Relaxed surfaces of CoGa (Pm-3m)

Miller indices refer to the conventional cell with roughly a = 2.9 Å. A slab's termination, or an adsorbate's site, needn't be the most stable one. Unless it was free, the lattice is the bulk crystal's, which may come from another functional.

A (110) slab with Cl added as an adsorbate (ClCo20Ga20), relaxed in RPBE with the first 24 atoms held:
41
Lattice="4.1395 5.7574 0 -4.1395 5.7574 0 0 0 22.299" pbc="T T F"
Ga 0 1.439 5.586
Ga 0 4.318 5.586
Ga 0 7.197 5.586
Ga 0 10.076 5.586
Co -2.07 2.879 5.852
Co 2.07 2.879 5.852
Co -2.07 5.757 5.852
Co 2.07 5.757 5.852
Ga -2.07 4.318 7.825
Ga 2.07 4.318 7.825
Ga -2.07 7.197 7.825
Ga 2.07 7.197 7.825
Co 0 0 7.874
Co 0 2.879 7.874
Co 0 5.757 7.874
Co 0 8.636 7.874
Ga 0 1.439 9.899
Co -2.07 2.879 9.899
Co 2.07 2.879 9.899
Ga 0 4.318 9.899
Co -2.07 5.757 9.899
Co 2.07 5.757 9.899
Ga 0 7.197 9.899
Ga 0 10.076 9.899
Co 0.001 2.869 11.932
Ga 2.068 4.318 11.942
Co -4.135 5.758 11.932
Co 0.001 5.767 11.932
Co 0.004 8.635 11.932
Ga -2.065 4.318 11.972
Ga -2.067 7.166 11.979
Ga 2.073 7.227 11.979
Co 2.097 5.813 13.909
Co -2.043 8.582 13.909
Co -2.009 2.964 14.012
Co -2.01 5.671 14.015
Ga 0.159 4.318 14.093
Ga -0.116 10.076 14.096
Ga 0.031 1.435 14.21
Ga 0.03 7.202 14.21
Cl -2.224 4.311 15.949
